Relaxed structures: P4/mmm CoPt(001) on R-3m MgAl2Se4(0001)

9 cells of CoPt(001) on 5 of MgAl2Se4(0001), with [110] along [1-210]; the film is strained by +2.5% and −1.3% in the plane and −0.7% along its normal. The learned potential PET-MAD placed the film on the substrate, for up to three pairs of terminations. DFT then relaxed up to 6 Å on each side of the interface, with the rest of the substrate held and the rest of the film rigid, and the same atoms of each slab alone.

The interface (20 Al, 36 Co, 10 Mg, 36 Pt and 40 Se atoms), relaxed in r2SCAN+rVV10:
142
Lattice="3.8742 0 0 -1.9371 16.7756 0 0 0 50.4" pbc="T T F"
Se 1.94 1.104 6.597
Se 0.003 4.459 6.597
Se 1.94 7.814 6.597
Se 0.003 11.169 6.597
Se 1.94 14.524 6.597
Al 0.003 2.222 7.657
Al 1.94 5.577 7.657
Al 0.003 8.932 7.657
Al 1.94 12.288 7.657
Al 0.003 15.643 7.657
Se 0.001 2.236 9.94
Se 1.938 5.591 9.94
Se 0.001 8.946 9.94
Se 1.938 12.301 9.94
Se 0.001 15.656 9.94
Mg 1.937 1.118 11.374
Mg 0 4.473 11.374
Mg 1.937 7.829 11.374
Mg 0 11.184 11.374
Mg 1.937 14.539 11.374
Se 0 0 12.807
Se 1.937 3.355 12.807
Se 0 6.71 12.807
Se 1.937 10.065 12.807
Se 0 13.421 12.807
Al 0 0 15.091
Al 1.937 3.355 15.091
Al 0 6.71 15.091
Al 1.937 10.065 15.091
Al 0 13.421 15.091
Se 1.937 1.118 16.144
Se 0 4.473 16.144
Se 1.937 7.829 16.144
Se 0 11.184 16.144
Se 1.937 14.539 16.144
Se 0 0 19.462
Se 1.937 3.355 19.462
Se 0 6.71 19.462
Se 1.937 10.065 19.462
Se 0 13.421 19.462
Al 1.937 1.118 20.514
Al 0 4.473 20.514
Al 1.937 7.829 20.514
Al 0 11.184 20.514
Al 1.937 14.539 20.514
Se 1.937 1.118 22.799
Se 0 4.473 22.799
Se 1.937 7.829 22.799
Se 0 11.184 22.799
Se 1.937 14.539 22.799
Mg 0 0 24.231
Mg 1.937 3.355 24.231
Mg 0 6.71 24.231
Mg 1.937 10.065 24.231
Mg 0 13.421 24.231
Se -0.019 2.241 25.599
Se 1.955 5.591 25.611
Se 0.004 15.666 25.649
Se -0.013 8.939 25.654
Se 1.949 12.301 25.675
Al -0.034 2.253 27.864
Al 1.958 5.56 27.878
Al -0.029 8.896 27.935
Al -0.031 15.698 27.93
Al 2.001 12.297 27.965
Se 3.85 0.056 28.915
Se 1.878 3.342 28.871
Se 0.048 6.644 28.906
Se 1.895 10.03 28.922
Se 0.068 13.462 28.925
Co 2.932 1.541 31.079
Co 1.051 3.417 31.1
Co 2.916 5.28 31.084
Co 1.009 7.168 31.093
Co -0.884 9.001 31.066
Co 0.999 10.888 31.084
Co -0.959 12.701 31.066
Co 1.033 14.582 31.085
Co -0.917 16.394 31.08
Pt 1.025 1.53 32.859
Pt 2.976 3.404 32.876
Pt 1.023 5.275 32.879
Pt 2.946 7.146 32.884
Pt 1.015 9.002 32.883
Pt -0.917 10.865 32.879
Pt 1.016 12.717 32.884
Pt -0.925 14.577 32.89
Pt 1.01 16.437 32.879
Co 2.956 1.53 34.714
Co 1.02 3.399 34.718
Co 2.954 5.279 34.721
Co 1.016 7.122 34.726
Co -0.91 9.017 34.724
Co 1.01 10.848 34.727
Co -0.931 12.733 34.725
Co 1.022 14.568 34.73
Co -0.919 16.463 34.722
Pt 1.017 1.539 36.565
Pt 2.954 3.403 36.565
Pt 1.017 5.267 36.565
Pt 2.954 7.131 36.565
Pt 1.017 8.995 36.565
Pt -0.92 10.859 36.565
Pt 1.017 12.723 36.565
Pt -0.921 14.587 36.565
Pt 1.017 16.451 36.565
Co 2.954 1.539 38.408
Co 1.017 3.403 38.408
Co 2.954 5.267 38.408
Co 1.017 7.131 38.408
Co -0.921 8.995 38.408
Co 1.017 10.859 38.408
Co -0.92 12.723 38.408
Co 1.017 14.587 38.408
Co -0.92 16.451 38.408
Pt 1.017 1.539 40.252
Pt 2.954 3.403 40.252
Pt 1.017 5.267 40.252
Pt 2.954 7.131 40.252
Pt 1.017 8.995 40.252
Pt -0.92 10.859 40.252
Pt 1.017 12.723 40.252
Pt -0.921 14.587 40.252
Pt 1.017 16.451 40.252
Co 2.954 1.539 42.095
Co 1.017 3.403 42.095
Co 2.954 5.267 42.095
Co 1.017 7.131 42.095
Co -0.921 8.995 42.095
Co 1.017 10.859 42.095
Co -0.92 12.723 42.095
Co 1.017 14.587 42.095
Co -0.92 16.451 42.095
Pt 1.017 1.539 43.939
Pt 2.954 3.403 43.939
Pt 1.017 5.267 43.939
Pt 2.954 7.131 43.939
Pt 1.017 8.995 43.939
Pt -0.92 10.859 43.939
Pt 1.017 12.723 43.939
Pt -0.921 14.587 43.939
Pt 1.017 16.451 43.939

The strained slab of P4/mmm CoPt(001) alone (36 Co and 36 Pt atoms), relaxed in r2SCAN+rVV10:
72
Lattice="3.8742 0 0 -1.9371 16.7756 0 0 0 25.92" pbc="T T F"
Co 2.958 1.546 6.541
Co 1.021 3.41 6.541
Co 2.958 5.274 6.541
Co 1.021 7.138 6.541
Co -0.916 9.002 6.541
Co 1.021 10.866 6.541
Co -0.916 12.73 6.541
Co 1.021 14.594 6.541
Co -0.916 16.458 6.541
Pt 1.021 1.546 8.342
Pt 2.958 3.41 8.342
Pt 1.021 5.274 8.342
Pt 2.958 7.138 8.342
Pt 1.021 9.002 8.342
Pt -0.916 10.866 8.342
Pt 1.021 12.73 8.342
Pt -0.916 14.594 8.342
Pt 1.021 16.458 8.342
Co 2.958 1.546 10.185
Co 1.021 3.41 10.185
Co 2.958 5.274 10.185
Co 1.021 7.138 10.185
Co -0.916 9.002 10.185
Co 1.021 10.866 10.185
Co -0.916 12.73 10.185
Co 1.021 14.594 10.185
Co -0.916 16.458 10.185
Pt 1.021 1.546 12.038
Pt 2.958 3.41 12.038
Pt 1.021 5.274 12.038
Pt 2.958 7.138 12.038
Pt 1.021 9.002 12.038
Pt -0.916 10.866 12.038
Pt 1.021 12.73 12.038
Pt -0.916 14.594 12.038
Pt 1.021 16.458 12.038
Co 2.958 1.546 13.882
Co 1.021 3.41 13.882
Co 2.958 5.274 13.882
Co 1.021 7.138 13.882
Co -0.916 9.002 13.882
Co 1.021 10.866 13.882
Co -0.916 12.73 13.882
Co 1.021 14.594 13.882
Co -0.916 16.458 13.882
Pt 1.021 1.546 15.725
Pt 2.958 3.41 15.725
Pt 1.021 5.274 15.725
Pt 2.958 7.138 15.725
Pt 1.021 9.002 15.725
Pt -0.916 10.866 15.725
Pt 1.021 12.73 15.725
Pt -0.916 14.594 15.725
Pt 1.021 16.458 15.725
Co 2.958 1.546 17.569
Co 1.021 3.41 17.569
Co 2.958 5.274 17.569
Co 1.021 7.138 17.569
Co -0.916 9.002 17.569
Co 1.021 10.866 17.569
Co -0.916 12.73 17.569
Co 1.021 14.594 17.569
Co -0.916 16.458 17.569
Pt 1.021 1.546 19.412
Pt 2.958 3.41 19.412
Pt 1.021 5.274 19.412
Pt 2.958 7.138 19.412
Pt 1.021 9.002 19.412
Pt -0.916 10.866 19.412
Pt 1.021 12.73 19.412
Pt -0.916 14.594 19.412
Pt 1.021 16.458 19.412

The interface (20 Al, 36 Co, 10 Mg, 36 Pt and 40 Se atoms), relaxed in r2SCAN+rVV10:
142
Lattice="3.8742 0 0 -1.9371 16.7756 0 0 0 51.2" pbc="T T F"
Se 1.94 1.104 6.768
Se 0.003 4.459 6.768
Se 1.94 7.814 6.768
Se 0.003 11.169 6.768
Se 1.94 14.524 6.768
Al 0.003 2.222 7.827
Al 1.94 5.577 7.827
Al 0.003 8.932 7.827
Al 1.94 12.288 7.827
Al 0.003 15.643 7.827
Se 0.001 2.236 10.111
Se 1.938 5.591 10.111
Se 0.001 8.946 10.111
Se 1.938 12.301 10.111
Se 0.001 15.656 10.111
Mg 1.937 1.118 11.545
Mg 0 4.473 11.545
Mg 1.937 7.829 11.545
Mg 0 11.184 11.545
Mg 1.937 14.539 11.545
Se 0 0 12.977
Se 1.937 3.355 12.977
Se 0 6.71 12.977
Se 1.937 10.065 12.977
Se 0 13.421 12.977
Al 0 0 15.262
Al 1.937 3.355 15.262
Al 0 6.71 15.262
Al 1.937 10.065 15.262
Al 0 13.421 15.262
Se 1.937 1.118 16.314
Se 0 4.473 16.314
Se 1.937 7.829 16.314
Se 0 11.184 16.314
Se 1.937 14.539 16.314
Se 0 0 19.632
Se 1.937 3.355 19.632
Se 0 6.71 19.632
Se 1.937 10.065 19.632
Se 0 13.421 19.632
Al 1.937 1.118 20.684
Al 0 4.473 20.684
Al 1.937 7.829 20.684
Al 0 11.184 20.684
Al 1.937 14.539 20.684
Se 1.937 1.118 22.969
Se 0 4.473 22.969
Se 1.937 7.829 22.969
Se 0 11.184 22.969
Se 1.937 14.539 22.969
Mg 0 0 24.402
Mg 1.937 3.355 24.402
Mg 0 6.71 24.402
Mg 1.937 10.065 24.402
Mg 0 13.421 24.402
Se 0.005 2.235 25.796
Se 1.924 5.589 25.806
Se 0.009 8.945 25.809
Se 1.932 12.301 25.798
Se 0.002 15.656 25.827
Al 0.015 2.232 28.071
Al 1.881 5.6 28.083
Al 0.012 8.938 28.087
Al 1.907 12.317 28.073
Al -0.002 15.659 28.11
Se 0.007 0.018 29.135
Se 1.959 3.352 29.099
Se -0.073 6.709 29.125
Se 1.97 10.077 29.095
Se -0.043 13.41 29.133
Pt 0.722 1.006 31.633
Pt 2.652 2.883 31.619
Pt 2.651 10.331 31.62
Pt 0.72 12.202 31.645
Pt 0.708 4.743 31.683
Pt 2.651 6.606 31.668
Pt 0.713 8.466 31.674
Pt -1.232 14.066 31.681
Pt 0.703 15.917 31.677
Co 2.626 1.051 33.408
Co 0.674 2.846 33.399
Co 2.654 4.734 33.43
Co 0.761 6.604 33.417
Co 2.65 8.483 33.429
Co 0.67 10.352 33.398
Co -1.242 12.163 33.418
Co 0.741 14.061 33.422
Co -1.203 15.926 33.425
Pt 0.712 1.012 35.29
Pt 2.649 2.877 35.29
Pt 0.712 4.739 35.288
Pt 2.652 6.605 35.292
Pt 0.713 8.47 35.286
Pt 2.649 10.332 35.291
Pt 0.712 12.197 35.291
Pt -1.224 14.059 35.29
Pt 0.713 15.927 35.288
Co 2.65 1.013 37.123
Co 0.713 2.877 37.123
Co 2.65 4.741 37.123
Co 0.713 6.605 37.123
Co 2.65 8.469 37.123
Co 0.713 10.333 37.123
Co -1.224 12.197 37.123
Co 0.713 14.061 37.123
Co -1.224 15.925 37.123
Pt 0.713 1.013 38.967
Pt 2.65 2.877 38.967
Pt 0.713 4.741 38.967
Pt 2.65 6.605 38.967
Pt 0.713 8.469 38.967
Pt 2.65 10.333 38.967
Pt 0.713 12.197 38.967
Pt -1.224 14.061 38.967
Pt 0.713 15.925 38.967
Co 2.65 1.013 40.81
Co 0.713 2.877 40.81
Co 2.65 4.741 40.81
Co 0.713 6.605 40.81
Co 2.65 8.469 40.81
Co 0.713 10.333 40.81
Co -1.224 12.197 40.81
Co 0.713 14.061 40.81
Co -1.224 15.925 40.81
Pt 0.713 1.013 42.654
Pt 2.65 2.877 42.654
Pt 0.713 4.741 42.654
Pt 2.65 6.605 42.654
Pt 0.713 8.469 42.654
Pt 2.65 10.333 42.654
Pt 0.713 12.197 42.654
Pt -1.224 14.061 42.654
Pt 0.713 15.925 42.654
Co 2.65 1.013 44.497
Co 0.713 2.877 44.497
Co 2.65 4.741 44.497
Co 0.713 6.605 44.497
Co 2.65 8.469 44.497
Co 0.713 10.333 44.497
Co -1.224 12.197 44.497
Co 0.713 14.061 44.497
Co -1.224 15.925 44.497

The strained slab of P4/mmm CoPt(001) alone (36 Co and 36 Pt atoms), relaxed in r2SCAN+rVV10:
72
Lattice="3.8742 0 0 -1.9371 16.7756 0 0 0 25.92" pbc="T T F"
Pt 0.715 1.013 6.565
Pt 2.652 2.877 6.565
Pt 0.715 4.741 6.565
Pt 2.652 6.605 6.565
Pt 0.715 8.469 6.565
Pt 2.652 10.333 6.565
Pt 0.715 12.197 6.565
Pt -1.222 14.06 6.565
Pt 0.715 15.924 6.565
Co 2.652 1.013 8.312
Co 0.715 2.877 8.312
Co 2.652 4.741 8.312
Co 0.715 6.605 8.312
Co 2.652 8.469 8.312
Co 0.715 10.333 8.312
Co -1.222 12.197 8.312
Co 0.715 14.061 8.312
Co -1.222 15.925 8.312
Pt 0.715 1.013 10.209
Pt 2.652 2.877 10.209
Pt 0.715 4.741 10.209
Pt 2.652 6.605 10.209
Pt 0.715 8.469 10.209
Pt 2.652 10.333 10.209
Pt 0.715 12.197 10.209
Pt -1.222 14.061 10.209
Pt 0.715 15.925 10.209
Co 2.652 1.013 12.038
Co 0.715 2.877 12.038
Co 2.652 4.741 12.038
Co 0.715 6.605 12.038
Co 2.652 8.469 12.038
Co 0.715 10.333 12.038
Co -1.222 12.197 12.038
Co 0.715 14.06 12.038
Co -1.222 15.925 12.038
Pt 0.715 1.013 13.882
Pt 2.652 2.877 13.882
Pt 0.715 4.741 13.882
Pt 2.652 6.605 13.882
Pt 0.715 8.469 13.882
Pt 2.652 10.333 13.882
Pt 0.715 12.197 13.882
Pt -1.222 14.06 13.882
Pt 0.715 15.925 13.882
Co 2.652 1.013 15.725
Co 0.715 2.877 15.725
Co 2.652 4.741 15.725
Co 0.715 6.605 15.725
Co 2.652 8.469 15.725
Co 0.715 10.333 15.725
Co -1.222 12.197 15.725
Co 0.715 14.06 15.725
Co -1.222 15.925 15.725
Pt 0.715 1.013 17.569
Pt 2.652 2.877 17.569
Pt 0.715 4.741 17.569
Pt 2.652 6.605 17.569
Pt 0.715 8.469 17.569
Pt 2.652 10.333 17.569
Pt 0.715 12.197 17.569
Pt -1.222 14.06 17.569
Pt 0.715 15.925 17.569
Co 2.652 1.013 19.412
Co 0.715 2.877 19.412
Co 2.652 4.741 19.412
Co 0.715 6.605 19.412
Co 2.652 8.469 19.412
Co 0.715 10.333 19.412
Co -1.222 12.197 19.412
Co 0.715 14.06 19.412
Co -1.222 15.925 19.412
